Relaxed structures from a DFT study of the Nb adatom on Nb/Si-terminated C40 NbSi2(11-20)

They can include metastable forms and reference structures, such as a clean host or a free molecule. Learned potentials proposed many of the starting structures, and made any amorphous part.

A slab (Nb49Si96), relaxed in r2SCAN with the first 48 atoms held:
145
Lattice="13.1637 -8.3039 0 13.1637 8.3039 0 0 0 23" pbc="T T F"
Si 12.067 -5.468 6.5
Si 5.485 -2.836 6.5
Si 12.067 -2.836 6.5
Si 18.649 -2.836 6.5
Nb 5.485 0 6.5
Nb 12.067 0 6.5
Nb 18.649 0 6.5
Nb 25.23 0 6.5
Si 5.485 2.836 6.5
Si 12.067 2.836 6.5
Si 18.649 2.836 6.5
Si 12.067 5.468 6.5
Si 9.873 -4.81 7.64
Si 16.455 -4.81 7.64
Si 7.679 -3.494 7.64
Si 14.261 -3.494 7.64
Si 9.873 3.494 7.64
Si 16.455 3.494 7.64
Si 7.679 4.81 7.64
Si 14.261 4.81 7.64
Nb 14.261 -6.228 7.699
Nb 3.291 -2.076 7.699
Nb 9.873 -2.076 7.699
Nb 16.455 -2.076 7.699
Nb 7.679 2.076 7.699
Nb 14.261 2.076 7.699
Nb 20.843 2.076 7.699
Nb 9.873 6.228 7.699
Si 1.097 -0.658 7.757
Si 7.679 -0.658 7.757
Si 14.261 -0.658 7.757
Si 20.843 -0.658 7.757
Si 3.291 0.658 7.757
Si 9.873 0.658 7.757
Si 16.455 0.658 7.757
Si 23.036 0.658 7.757
Si 12.067 -6.988 8.897
Nb 12.067 -4.152 8.897
Nb 18.649 -4.152 8.897
Si 5.485 -1.316 8.897
Si 12.067 -1.316 8.897
Si 18.649 -1.316 8.897
Si 5.485 1.316 8.897
Si 12.067 1.316 8.897
Si 18.649 1.316 8.897
Nb 12.067 4.152 8.897
Nb 18.649 4.152 8.897
Si 12.067 6.988 8.897
Si 3.296 -0.665 9.986
Si 9.872 -0.662 9.982
Si 16.46 -0.661 9.981
Si 23.041 -0.658 9.982
Si 1.095 0.655 9.982
Si 7.674 0.66 9.986
Si 14.25 0.661 9.983
Si 20.839 0.663 9.982
Nb 9.878 -6.222 10.088
Si 7.693 -4.816 10.088
Si 14.276 -4.817 10.082
Si 9.864 -3.479 10.093
Si 16.441 -3.487 10.085
Nb 7.675 -2.078 10.091
Nb 14.26 -2.07 10.105
Nb 20.838 -2.076 10.088
Nb 3.292 2.076 10.09
Nb 9.877 2.079 10.099
Nb 16.462 2.074 10.086
Si 7.69 3.484 10.091
Si 14.276 3.478 10.09
Si 9.855 4.82 10.079
Si 16.442 4.812 10.093
Nb 14.256 6.221 10.085
Si 12.059 -5.458 11.32
Si 5.498 -2.85 11.323
Si 12.08 -2.843 11.319
Si 18.656 -2.845 11.319
Nb 5.484 -0.006 11.316
Nb 12.054 -0.022 11.298
Nb 18.647 -0.002 11.316
Nb 25.23 0.002 11.318
Si 5.472 2.841 11.316
Si 18.637 2.842 11.316
Si 12.055 2.87 11.304
Si 12.074 5.471 11.305
Nb 14.284 -6.246 12.447
Si 9.869 -4.803 12.425
Si 16.448 -4.812 12.427
Si 7.707 -3.488 12.424
Si 14.271 -3.508 12.415
Nb 23.023 -2.057 12.428
Si 9.855 3.515 12.43
Si 16.447 3.479 12.44
Si 7.691 4.821 12.423
Si 14.258 4.79 12.408
Nb 9.886 -2.061 12.48
Nb 16.442 -2.077 12.47
Si 1.101 -0.669 12.525
Si 7.674 -0.671 12.537
Si 20.842 -0.659 12.532
Si 3.292 0.643 12.532
Si 9.849 0.649 12.544
Si 16.447 0.67 12.537
Si 23.033 0.669 12.523
Nb 7.685 2.074 12.463
Nb 14.253 2.073 12.455
Nb 20.86 2.08 12.457
Nb 16.432 6.212 12.463
Si 14.278 -0.643 12.572
Si 11.982 1.406 13.548
Si 12.109 -6.915 13.746
Nb 18.656 -4.157 13.675
Nb 12.066 -4.141 13.68
Si 5.444 -1.395 13.744
Si 5.514 1.38 13.73
Si 18.698 1.353 13.727
Nb 18.668 4.147 13.676
Nb 12.049 4.183 13.706
Si 12.029 6.931 13.738
Si 18.591 -1.362 13.758
Si 12.051 -1.355 13.891
Nb 14.339 -2.165 14.749
Si 23.03 -0.606 14.743
Nb 16.456 2.082 14.741
Nb 22.993 2.079 14.748
Nb 14.305 6.189 14.728
Si 14.306 -4.865 14.822
Si 7.722 -4.833 14.844
Nb 7.726 -2.085 14.753
Nb 20.878 -2.056 14.752
Si 3.272 -0.636 14.761
Si 9.84 -0.623 14.814
Si 16.383 -0.565 14.77
Si 1.091 0.59 14.754
Si 7.669 0.595 14.762
Si 20.868 0.62 14.756
Nb 3.236 2.043 14.75
Nb 9.812 2.117 14.799
Si 7.701 3.502 14.849
Si 16.435 4.816 14.834
Si 9.816 4.9 14.81
Si 9.839 -3.475 14.854
Si 16.46 -3.511 14.853
Nb 14.043 0.693 14.989
Si 14.255 3.405 14.967
Si 12.164 2.231 15.827

A slab (Nb49Si96), relaxed in r2SCAN with the first 48 atoms held:
145
Lattice="13.1637 -8.3039 0 13.1637 8.3039 0 0 0 23" pbc="T T F"
Si 12.067 -5.468 6.5
Si 5.485 -2.836 6.5
Si 12.067 -2.836 6.5
Si 18.649 -2.836 6.5
Nb 5.485 0 6.5
Nb 12.067 0 6.5
Nb 18.649 0 6.5
Nb 25.23 0 6.5
Si 5.485 2.836 6.5
Si 12.067 2.836 6.5
Si 18.649 2.836 6.5
Si 12.067 5.468 6.5
Si 9.873 -4.81 7.64
Si 16.455 -4.81 7.64
Si 7.679 -3.494 7.64
Si 14.261 -3.494 7.64
Si 9.873 3.494 7.64
Si 16.455 3.494 7.64
Si 7.679 4.81 7.64
Si 14.261 4.81 7.64
Nb 14.261 -6.228 7.699
Nb 3.291 -2.076 7.699
Nb 9.873 -2.076 7.699
Nb 16.455 -2.076 7.699
Nb 7.679 2.076 7.699
Nb 14.261 2.076 7.699
Nb 20.843 2.076 7.699
Nb 9.873 6.228 7.699
Si 1.097 -0.658 7.757
Si 7.679 -0.658 7.757
Si 14.261 -0.658 7.757
Si 20.843 -0.658 7.757
Si 3.291 0.658 7.757
Si 9.873 0.658 7.757
Si 16.455 0.658 7.757
Si 23.036 0.658 7.757
Si 12.067 -6.988 8.897
Nb 12.067 -4.152 8.897
Nb 18.649 -4.152 8.897
Si 5.485 -1.316 8.897
Si 12.067 -1.316 8.897
Si 18.649 -1.316 8.897
Si 5.485 1.316 8.897
Si 12.067 1.316 8.897
Si 18.649 1.316 8.897
Nb 12.067 4.152 8.897
Nb 18.649 4.152 8.897
Si 12.067 6.988 8.897
Si 3.295 -0.662 9.983
Si 9.88 -0.657 9.985
Si 16.454 -0.665 9.98
Si 23.041 -0.661 9.986
Si 1.09 0.657 9.985
Si 7.675 0.662 9.983
Si 14.256 0.662 9.986
Si 20.843 0.665 9.98
Nb 9.879 -6.225 10.088
Si 7.694 -4.817 10.083
Si 14.276 -4.821 10.086
Si 9.857 -3.483 10.086
Si 16.439 -3.487 10.082
Nb 7.676 -2.075 10.089
Nb 14.255 -2.079 10.088
Nb 20.838 -2.073 10.097
Nb 3.294 2.075 10.088
Nb 9.877 2.082 10.093
Nb 16.459 2.073 10.096
Si 7.693 3.491 10.092
Si 14.272 3.48 10.089
Si 9.861 4.824 10.089
Si 16.44 4.813 10.092
Nb 14.257 6.222 10.093
Si 12.057 -5.46 11.314
Si 18.652 -2.851 11.3
Si 5.497 -2.848 11.323
Si 12.076 -2.844 11.313
Nb 5.485 0 11.325
Nb 12.07 0.003 11.324
Nb 18.649 0 11.266
Nb 25.227 -0.003 11.325
Si 5.473 2.848 11.322
Si 12.058 2.845 11.332
Si 18.645 2.85 11.301
Si 12.075 5.459 11.332
Si 9.867 -4.803 12.416
Si 16.442 -4.812 12.422
Si 7.692 -3.491 12.423
Si 14.267 -3.501 12.417
Nb 16.443 -2.085 12.44
Nb 20.854 2.085 12.442
Si 9.856 3.513 12.431
Si 16.455 3.485 12.43
Si 7.678 4.819 12.43
Si 14.277 4.79 12.431
Nb 14.27 -6.235 12.459
Nb 9.864 -2.069 12.459
Nb 23.012 -2.061 12.462
Si 1.1 -0.663 12.531
Si 7.687 -0.657 12.527
Si 14.269 -0.672 12.527
Si 20.817 -0.65 12.545
Si 16.48 0.649 12.545
Si 3.283 0.658 12.527
Si 9.869 0.664 12.53
Si 23.028 0.671 12.528
Nb 7.695 2.078 12.461
Nb 14.285 2.061 12.462
Nb 16.438 6.226 12.461
Si 12.103 -6.923 13.744
Nb 12.067 -4.151 13.677
Nb 18.644 -4.139 13.684
Si 5.45 -1.382 13.743
Si 12.03 -1.381 13.744
Si 18.602 -1.334 13.709
Si 18.697 1.334 13.713
Si 5.519 1.382 13.742
Nb 18.653 4.139 13.684
Nb 12.067 4.152 13.695
Si 12.102 1.39 13.753
Si 12.031 6.913 13.754
Nb 16.398 -6.223 14.739
Nb 7.735 -2.081 14.739
Nb 14.298 -2.09 14.743
Nb 9.81 2.089 14.744
Nb 22.999 2.09 14.742
Nb 14.324 6.216 14.744
Si 7.723 -4.828 14.84
Si 14.29 -4.832 14.845
Si 9.843 -3.472 14.845
Si 16.41 -3.475 14.839
Nb 20.826 -2.033 14.774
Si 16.445 -0.664 14.809
Si 3.284 -0.61 14.757
Si 9.865 -0.604 14.754
Si 23.012 -0.6 14.753
Si 1.104 0.604 14.755
Si 7.686 0.611 14.757
Si 14.285 0.599 14.753
Si 20.852 0.663 14.813
Nb 16.469 2.033 14.774
Si 14.319 3.463 14.84
Si 9.815 4.843 14.841
Si 16.425 4.807 14.85
Si 7.709 3.498 14.851
Nb 18.651 -0.005 15.887

A slab (Nb49Si96), relaxed in r2SCAN with the first 48 atoms held:
145
Lattice="13.1637 -8.3039 0 13.1637 8.3039 0 0 0 23" pbc="T T F"
Si 12.067 -5.468 6.5
Si 5.485 -2.836 6.5
Si 12.067 -2.836 6.5
Si 18.649 -2.836 6.5
Nb 5.485 0 6.5
Nb 12.067 0 6.5
Nb 18.649 0 6.5
Nb 25.23 0 6.5
Si 5.485 2.836 6.5
Si 12.067 2.836 6.5
Si 18.649 2.836 6.5
Si 12.067 5.468 6.5
Si 9.873 -4.81 7.64
Si 16.455 -4.81 7.64
Si 7.679 -3.494 7.64
Si 14.261 -3.494 7.64
Si 9.873 3.494 7.64
Si 16.455 3.494 7.64
Si 7.679 4.81 7.64
Si 14.261 4.81 7.64
Nb 14.261 -6.228 7.699
Nb 3.291 -2.076 7.699
Nb 9.873 -2.076 7.699
Nb 16.455 -2.076 7.699
Nb 7.679 2.076 7.699
Nb 14.261 2.076 7.699
Nb 20.843 2.076 7.699
Nb 9.873 6.228 7.699
Si 1.097 -0.658 7.757
Si 7.679 -0.658 7.757
Si 14.261 -0.658 7.757
Si 20.843 -0.658 7.757
Si 3.291 0.658 7.757
Si 9.873 0.658 7.757
Si 16.455 0.658 7.757
Si 23.036 0.658 7.757
Si 12.067 -6.988 8.897
Nb 12.067 -4.152 8.897
Nb 18.649 -4.152 8.897
Si 5.485 -1.316 8.897
Si 12.067 -1.316 8.897
Si 18.649 -1.316 8.897
Si 5.485 1.316 8.897
Si 12.067 1.316 8.897
Si 18.649 1.316 8.897
Nb 12.067 4.152 8.897
Nb 18.649 4.152 8.897
Si 12.067 6.988 8.897
Si 3.292 -0.659 9.985
Si 9.882 -0.655 9.989
Si 16.449 -0.663 9.981
Si 23.038 -0.663 9.982
Si 1.086 0.659 9.989
Si 7.677 0.662 9.983
Si 14.257 0.665 9.985
Si 20.849 0.666 9.983
Nb 9.876 -6.226 10.095
Si 7.692 -4.821 10.109
Si 14.271 -4.82 10.093
Si 9.858 -3.487 10.088
Si 16.438 -3.487 10.085
Nb 7.679 -2.074 10.085
Nb 14.256 -2.077 10.094
Nb 20.838 -2.071 10.095
Nb 3.291 2.077 10.089
Nb 9.878 2.084 10.089
Nb 16.461 2.078 10.096
Si 7.694 3.49 10.087
Si 14.273 3.482 10.089
Si 9.86 4.821 10.081
Si 16.438 4.816 10.083
Nb 14.256 6.225 10.094
Si 12.055 -5.46 11.32
Si 18.649 -2.857 11.291
Si 5.49 -2.825 11.302
Si 12.076 -2.842 11.323
Nb 5.482 0.008 11.323
Nb 12.078 0.002 11.326
Nb 18.656 -0.009 11.255
Nb 25.214 0 11.326
Si 5.473 2.845 11.319
Si 12.064 2.841 11.325
Si 18.642 2.862 11.299
Si 12.078 5.455 11.33
Si 9.882 -4.797 12.427
Si 16.438 -4.816 12.426
Si 7.675 -3.48 12.402
Si 14.269 -3.502 12.421
Nb 3.277 -2.06 12.44
Nb 23.015 -2.068 12.441
Si 9.866 3.507 12.43
Si 16.453 3.501 12.427
Si 7.685 4.811 12.409
Si 14.279 4.806 12.43
Nb 14.256 -6.233 12.472
Nb 9.857 -2.072 12.468
Nb 16.442 -2.084 12.454
Si 1.085 -0.663 12.542
Si 14.266 -0.669 12.538
Si 7.689 -0.64 12.522
Si 16.458 0.646 12.532
Si 3.273 0.666 12.522
Si 9.879 0.673 12.524
Si 22.99 0.664 12.522
Nb 7.696 2.077 12.452
Nb 14.291 2.068 12.462
Nb 20.846 2.117 12.504
Si 20.824 -0.669 12.553
Si 18.619 1.205 13.58
Nb 12.071 -4.141 13.69
Nb 18.653 -4.136 13.681
Si 5.455 -1.359 13.738
Si 18.656 -1.377 13.654
Si 5.517 1.394 13.739
Nb 12.082 4.141 13.688
Nb 18.643 4.153 13.696
Si 12.064 -6.91 13.761
Si 12.041 -1.382 13.752
Si 12.128 1.379 13.763
Si 11.991 6.92 13.775
Nb 16.394 -6.23 14.746
Nb 14.322 -2.085 14.744
Nb 7.751 -2.039 14.735
Si 3.274 -0.608 14.745
Si 9.884 -0.58 14.747
Si 22.927 -0.611 14.707
Nb 22.933 2.04 14.708
Nb 9.837 2.094 14.738
Si 7.786 -4.687 14.83
Si 16.416 -3.492 14.836
Nb 20.832 -2.117 14.765
Si 1.092 0.607 14.769
Si 7.694 0.642 14.754
Si 14.345 0.6 14.767
Nb 16.512 2.099 14.779
Si 7.731 3.486 14.834
Si 14.328 3.468 14.832
Si 9.855 4.853 14.834
Si 16.401 4.854 14.827
Nb 14.303 6.226 14.753
Si 14.295 -4.83 14.857
Si 9.91 -3.416 14.886
Si 16.513 -0.66 14.874
Si 19.124 2.352 15.65
Nb 18.841 -0.09 15.802

A slab (Nb49Si96), relaxed in r2SCAN with the first 48 atoms held:
145
Lattice="13.1637 -8.3039 0 13.1637 8.3039 0 0 0 23" pbc="T T F"
Si 12.067 -5.468 6.5
Si 5.485 -2.836 6.5
Si 12.067 -2.836 6.5
Si 18.649 -2.836 6.5
Nb 5.485 0 6.5
Nb 12.067 0 6.5
Nb 18.649 0 6.5
Nb 25.23 0 6.5
Si 5.485 2.836 6.5
Si 12.067 2.836 6.5
Si 18.649 2.836 6.5
Si 12.067 5.468 6.5
Si 9.873 -4.81 7.64
Si 16.455 -4.81 7.64
Si 7.679 -3.494 7.64
Si 14.261 -3.494 7.64
Si 9.873 3.494 7.64
Si 16.455 3.494 7.64
Si 7.679 4.81 7.64
Si 14.261 4.81 7.64
Nb 14.261 -6.228 7.699
Nb 3.291 -2.076 7.699
Nb 9.873 -2.076 7.699
Nb 16.455 -2.076 7.699
Nb 7.679 2.076 7.699
Nb 14.261 2.076 7.699
Nb 20.843 2.076 7.699
Nb 9.873 6.228 7.699
Si 1.097 -0.658 7.757
Si 7.679 -0.658 7.757
Si 14.261 -0.658 7.757
Si 20.843 -0.658 7.757
Si 3.291 0.658 7.757
Si 9.873 0.658 7.757
Si 16.455 0.658 7.757
Si 23.036 0.658 7.757
Si 12.067 -6.988 8.897
Nb 12.067 -4.152 8.897
Nb 18.649 -4.152 8.897
Si 5.485 -1.316 8.897
Si 12.067 -1.316 8.897
Si 18.649 -1.316 8.897
Si 5.485 1.316 8.897
Si 12.067 1.316 8.897
Si 18.649 1.316 8.897
Nb 12.067 4.152 8.897
Nb 18.649 4.152 8.897
Si 12.067 6.988 8.897
Si 3.295 -0.657 9.982
Si 9.875 -0.659 9.979
Si 16.457 -0.661 9.989
Si 23.044 -0.66 9.985
Si 1.092 0.664 9.982
Si 7.674 0.663 9.98
Si 14.259 0.661 9.988
Si 20.837 0.661 9.986
Nb 9.876 -6.224 10.083
Nb 16.453 -6.224 10.097
Si 7.691 -4.822 10.083
Si 14.273 -4.814 10.097
Si 9.857 -3.486 10.08
Si 16.44 -3.49 10.093
Nb 7.674 -2.08 10.084
Nb 14.252 -2.075 10.092
Nb 20.843 -2.073 10.094
Nb 9.877 2.079 10.088
Nb 16.459 2.08 10.084
Si 7.696 3.49 10.091
Si 14.275 3.486 10.088
Si 9.863 4.823 10.089
Si 16.441 4.819 10.081
Nb 14.261 6.228 10.092
Si 12.058 -5.46 11.315
Si 18.669 -2.854 11.3
Si 5.494 -2.844 11.314
Si 12.072 -2.85 11.314
Nb 5.485 -0.001 11.31
Nb 12.062 0.004 11.31
Nb 18.649 -0.007 11.328
Nb 25.236 0.002 11.316
Si 5.477 2.833 11.295
Si 12.059 2.844 11.318
Si 18.633 2.837 11.315
Si 12.085 5.46 11.312
Si 9.853 -4.81 12.414
Si 7.683 -3.506 12.412
Nb 9.839 -2.074 12.437
Nb 16.453 -2.057 12.439
Si 9.862 3.5 12.426
Si 16.449 3.5 12.417
Si 7.718 4.828 12.436
Si 14.271 4.809 12.424
Nb 14.274 -6.216 12.48
Si 16.444 -4.784 12.489
Si 14.278 -3.462 12.472
Si 7.677 -0.658 12.519
Si 14.246 -0.658 12.55
Si 20.863 -0.666 12.538
Si 1.102 -0.646 12.538
Si 3.29 0.671 12.525
Si 9.867 0.661 12.526
Si 16.454 0.655 12.536
Si 23.037 0.669 12.528
Nb 7.694 2.073 12.451
Nb 14.284 2.073 12.466
Nb 20.844 2.068 12.454
Nb 9.892 6.236 12.458
Nb 16.438 6.235 12.455
Si 12.099 -6.923 13.733
Nb 12.049 -4.155 13.665
Nb 18.729 -4.195 13.652
Si 5.454 -1.392 13.725
Si 11.981 -1.383 13.704
Si 5.511 1.372 13.727
Si 12.092 1.406 13.726
Nb 18.648 4.148 13.676
Nb 12.071 4.159 13.678
Si 12.057 6.93 13.733
Si 18.618 -1.44 13.794
Si 18.687 1.36 13.781
Nb 9.835 -6.205 14.744
Nb 7.729 -2.08 14.735
Si 3.29 -0.613 14.735
Si 7.68 0.602 14.744
Nb 16.403 2.072 14.731
Nb 16.413 -6.236 14.777
Si 7.712 -4.832 14.835
Si 9.839 -3.46 14.831
Nb 14.147 -2.049 14.782
Nb 20.938 -2.042 14.799
Si 9.855 -0.618 14.752
Si 23.079 -0.565 14.756
Si 1.1 0.631 14.771
Si 14.225 0.646 14.779
Si 20.882 0.642 14.762
Nb 9.816 2.071 14.751
Si 14.3 3.488 14.842
Si 16.424 4.826 14.846
Nb 14.322 6.235 14.753
Si 14.326 -4.725 14.861
Si 16.4 -0.6 14.873
Si 7.749 3.479 14.873
Si 9.866 4.828 14.861
Nb 16.558 -3.236 14.982
Si 18.839 -2.765 16.017

A slab (Nb49Si96), relaxed in r2SCAN with the first 48 atoms held:
145
Lattice="13.1637 -8.3039 0 13.1637 8.3039 0 0 0 23" pbc="T T F"
Si 12.067 -5.468 6.5
Si 5.485 -2.836 6.5
Si 12.067 -2.836 6.5
Si 18.649 -2.836 6.5
Nb 5.485 0 6.5
Nb 12.067 0 6.5
Nb 18.649 0 6.5
Nb 25.23 0 6.5
Si 5.485 2.836 6.5
Si 12.067 2.836 6.5
Si 18.649 2.836 6.5
Si 12.067 5.468 6.5
Si 9.873 -4.81 7.64
Si 16.455 -4.81 7.64
Si 7.679 -3.494 7.64
Si 14.261 -3.494 7.64
Si 9.873 3.494 7.64
Si 16.455 3.494 7.64
Si 7.679 4.81 7.64
Si 14.261 4.81 7.64
Nb 14.261 -6.228 7.699
Nb 3.291 -2.076 7.699
Nb 9.873 -2.076 7.699
Nb 16.455 -2.076 7.699
Nb 7.679 2.076 7.699
Nb 14.261 2.076 7.699
Nb 20.843 2.076 7.699
Nb 9.873 6.228 7.699
Si 1.097 -0.658 7.757
Si 7.679 -0.658 7.757
Si 14.261 -0.658 7.757
Si 20.843 -0.658 7.757
Si 3.291 0.658 7.757
Si 9.873 0.658 7.757
Si 16.455 0.658 7.757
Si 23.036 0.658 7.757
Si 12.067 -6.988 8.897
Nb 12.067 -4.152 8.897
Nb 18.649 -4.152 8.897
Si 5.485 -1.316 8.897
Si 12.067 -1.316 8.897
Si 18.649 -1.316 8.897
Si 5.485 1.316 8.897
Si 12.067 1.316 8.897
Si 18.649 1.316 8.897
Nb 12.067 4.152 8.897
Nb 18.649 4.152 8.897
Si 12.067 6.988 8.897
Si 3.297 -0.655 9.986
Si 9.878 -0.66 9.987
Si 16.46 -0.657 9.98
Si 23.041 -0.659 9.978
Si 1.091 0.657 9.98
Si 7.674 0.66 9.987
Si 14.255 0.655 9.986
Si 20.838 0.659 9.978
Nb 9.871 -6.224 10.079
Nb 16.455 -6.223 10.095
Si 7.69 -4.816 10.084
Si 14.273 -4.819 10.088
Si 9.856 -3.483 10.082
Si 16.442 -3.485 10.088
Nb 7.671 -2.076 10.091
Nb 14.26 -2.081 10.095
Nb 20.844 -2.08 10.079
Nb 9.88 2.076 10.091
Nb 16.456 2.078 10.087
Si 7.696 3.483 10.082
Si 14.274 3.485 10.088
Si 9.861 4.816 10.084
Si 16.441 4.819 10.088
Nb 14.259 6.225 10.087
Si 12.053 -5.466 11.311
Si 5.491 -2.838 11.319
Si 12.073 -2.838 11.311
Si 18.663 -2.838 11.311
Nb 5.482 0.007 11.329
Nb 12.07 -0.007 11.329
Nb 18.653 0.005 11.311
Nb 25.226 -0.005 11.311
Si 5.479 2.838 11.311
Si 12.06 2.838 11.319
Si 18.634 2.848 11.315
Si 12.082 5.456 11.315
Si 9.841 -4.807 12.398
Si 16.455 -4.806 12.433
Si 7.682 -3.494 12.423
Si 14.26 -3.498 12.433
Si 9.87 3.494 12.423
Si 16.442 3.496 12.424
Si 7.711 4.807 12.398
Si 14.273 4.807 12.423
Nb 14.273 -6.238 12.458
Nb 3.275 -2.064 12.476
Nb 9.854 -2.071 12.463
Nb 16.442 -2.066 12.458
Nb 23.031 -2.071 12.453
Si 1.095 -0.661 12.519
Si 7.679 -0.656 12.534
Si 20.854 -0.662 12.511
Si 9.872 0.656 12.534
Si 16.457 0.661 12.52
Si 23.025 0.662 12.511
Nb 7.697 2.071 12.463
Nb 14.276 2.064 12.476
Nb 20.848 2.071 12.453
Si 14.273 -0.654 12.55
Si 3.279 0.654 12.55
Nb 18.724 -4.157 13.646
Nb 11.992 -4.147 13.646
Si 12.079 -6.924 13.721
Si 18.637 -1.38 13.721
Si 18.677 1.384 13.739
Nb 18.643 4.15 13.678
Nb 12.072 4.154 13.678
Si 12.039 6.92 13.739
Si 5.451 -1.389 13.751
Si 12.048 -1.407 13.757
Si 5.503 1.406 13.757
Si 12.101 1.389 13.752
Nb 20.905 -2.078 14.731
Si 23.031 -0.607 14.746
Si 20.848 0.607 14.746
Nb 16.391 2.072 14.74
Nb 22.974 2.078 14.732
Nb 14.324 6.231 14.74
Nb 16.345 -6.122 14.803
Si 14.018 -5.011 14.828
Si 7.7 -4.831 14.839
Si 16.697 -3.292 14.826
Nb 14.37 -2.182 14.803
Nb 7.725 -2.075 14.751
Si 3.308 -0.571 14.795
Si 9.872 -0.612 14.755
Si 16.459 -0.564 14.759
Si 1.092 0.564 14.758
Si 7.68 0.612 14.755
Si 14.244 0.571 14.795
Nb 9.827 2.075 14.751
Si 14.293 3.478 14.85
Si 9.852 4.831 14.839
Si 16.422 4.826 14.85
Si 9.805 -3.486 14.852
Si 7.747 3.486 14.853
Nb 15.359 -4.151 16.605

A slab (Nb49Si96), relaxed in r2SCAN with the first 48 atoms held:
145
Lattice="13.1637 -8.3039 0 13.1637 8.3039 0 0 0 23" pbc="T T F"
Si 12.067 -5.468 6.5
Si 5.485 -2.836 6.5
Si 12.067 -2.836 6.5
Si 18.649 -2.836 6.5
Nb 5.485 0 6.5
Nb 12.067 0 6.5
Nb 18.649 0 6.5
Nb 25.23 0 6.5
Si 5.485 2.836 6.5
Si 12.067 2.836 6.5
Si 18.649 2.836 6.5
Si 12.067 5.468 6.5
Si 9.873 -4.81 7.64
Si 16.455 -4.81 7.64
Si 7.679 -3.494 7.64
Si 14.261 -3.494 7.64
Si 9.873 3.494 7.64
Si 16.455 3.494 7.64
Si 7.679 4.81 7.64
Si 14.261 4.81 7.64
Nb 14.261 -6.228 7.699
Nb 3.291 -2.076 7.699
Nb 9.873 -2.076 7.699
Nb 16.455 -2.076 7.699
Nb 7.679 2.076 7.699
Nb 14.261 2.076 7.699
Nb 20.843 2.076 7.699
Nb 9.873 6.228 7.699
Si 1.097 -0.658 7.757
Si 7.679 -0.658 7.757
Si 14.261 -0.658 7.757
Si 20.843 -0.658 7.757
Si 3.291 0.658 7.757
Si 9.873 0.658 7.757
Si 16.455 0.658 7.757
Si 23.036 0.658 7.757
Si 12.067 -6.988 8.897
Nb 12.067 -4.152 8.897
Nb 18.649 -4.152 8.897
Si 5.485 -1.316 8.897
Si 12.067 -1.316 8.897
Si 18.649 -1.316 8.897
Si 5.485 1.316 8.897
Si 12.067 1.316 8.897
Si 18.649 1.316 8.897
Nb 12.067 4.152 8.897
Nb 18.649 4.152 8.897
Si 12.067 6.988 8.897
Si 3.291 -0.657 9.982
Si 9.877 -0.661 9.982
Si 16.457 -0.659 9.986
Si 23.046 -0.661 9.987
Si 1.087 0.663 9.987
Si 7.675 0.658 9.979
Si 14.258 0.665 9.986
Si 20.84 0.657 9.986
Nb 9.877 -6.228 10.094
Nb 16.449 -6.227 10.088
Si 7.693 -4.824 10.086
Si 14.271 -4.816 10.096
Si 9.859 -3.491 10.089
Si 16.439 -3.488 10.082
Nb 7.678 -2.083 10.083
Nb 14.256 -2.072 10.094
Nb 20.847 -2.075 10.081
Nb 9.877 2.08 10.091
Nb 16.459 2.086 10.082
Si 7.695 3.486 10.083
Si 14.273 3.491 10.092
Si 9.863 4.822 10.092
Si 16.44 4.823 10.083
Nb 14.257 6.23 10.099
Si 12.06 -5.468 11.325
Si 12.079 -2.855 11.322
Si 5.496 -2.846 11.316
Si 18.661 -2.845 11.27
Nb 5.484 -0.008 11.306
Nb 12.064 0.003 11.314
Nb 18.644 -0.003 11.323
Nb 25.233 0.002 11.33
Si 5.474 2.814 11.263
Si 18.638 2.84 11.318
Si 12.055 2.851 11.324
Si 12.075 5.466 11.326
Si 9.869 -4.816 12.433
Si 7.693 -3.508 12.417
Si 14.28 -3.463 12.44
Nb 16.445 -2.052 12.422
Si 9.855 3.495 12.428
Si 16.445 3.51 12.412
Si 7.7 4.825 12.424
Si 14.265 4.82 12.437
Nb 14.278 -6.209 12.492
Si 16.432 -4.779 12.498
Nb 3.277 -2.064 12.46
Nb 9.857 -2.08 12.453
Nb 23.025 -2.073 12.466
Si 7.689 -0.663 12.512
Si 20.852 -0.662 12.539
Si 14.263 -0.64 12.535
Si 3.29 0.677 12.529
Si 9.87 0.659 12.527
Si 16.453 0.667 12.528
Si 23.033 0.654 12.546
Nb 7.685 2.075 12.465
Nb 14.277 2.082 12.474
Nb 20.854 2.066 12.464
Si 1.102 -0.641 12.551
Nb 18.708 -4.188 13.573
Nb 12.091 -4.167 13.685
Si 5.466 -1.4 13.728
Si 12.023 -1.395 13.716
Si 18.614 -1.394 13.69
Si 5.51 1.337 13.672
Si 12.088 1.403 13.74
Nb 18.646 4.148 13.677
Nb 12.055 4.166 13.693
Si 12.108 -6.927 13.758
Si 18.675 1.374 13.765
Si 12.029 6.942 13.762
Nb 7.75 -2.081 14.737
Si 7.684 0.576 14.725
Nb 9.81 2.066 14.744
Nb 16.397 2.096 14.727
Si 7.712 -4.834 14.842
Si 14.489 -4.644 14.843
Si 9.853 -3.493 14.834
Nb 20.799 -2.105 14.814
Nb 14.246 -2.047 14.761
Si 3.318 -0.611 14.75
Si 9.883 -0.613 14.758
Si 16.436 -0.561 14.837
Si 22.992 -0.627 14.777
Si 1.159 0.646 14.773
Si 14.238 0.634 14.768
Si 20.825 0.608 14.778
Nb 3.337 2.098 14.808
Nb 22.973 2.058 14.758
Si 14.287 3.5 14.848
Si 9.793 4.837 14.84
Si 16.419 4.84 14.849
Nb 14.325 6.26 14.764
Si 7.702 3.438 14.957
Nb 16.776 -3.159 15.139
Si 19.09 -3.855 16.175
